Relaxed structures from a DFT study of gaseous ReCl; name: rhenium monochloride

They can include metastable forms and fragments. An ion may have rearranged or come apart. Learned potentials proposed many of the starting structures.

The neutral form of ReCl (1 Cl and 1 Re atoms, quintet), relaxed in ωB97X-D3(BJ):
2
pbc="F F F"
Re 0.663 0.87 0.108
Cl -0.663 -0.87 -0.108

The cation of ReCl (1 Cl and 1 Re atoms, charge +1, sextet), relaxed in ωB97X-D3(BJ):
2
pbc="F F F"
Re 0.659 0.852 0.117
Cl -0.659 -0.852 -0.117

The anion of ReCl (1 Cl and 1 Re atoms, charge -1, sextet), relaxed in ωB97X-D3(BJ):
2
pbc="F F F"
Re 0.745 0.964 0.132
Cl -0.745 -0.964 -0.132
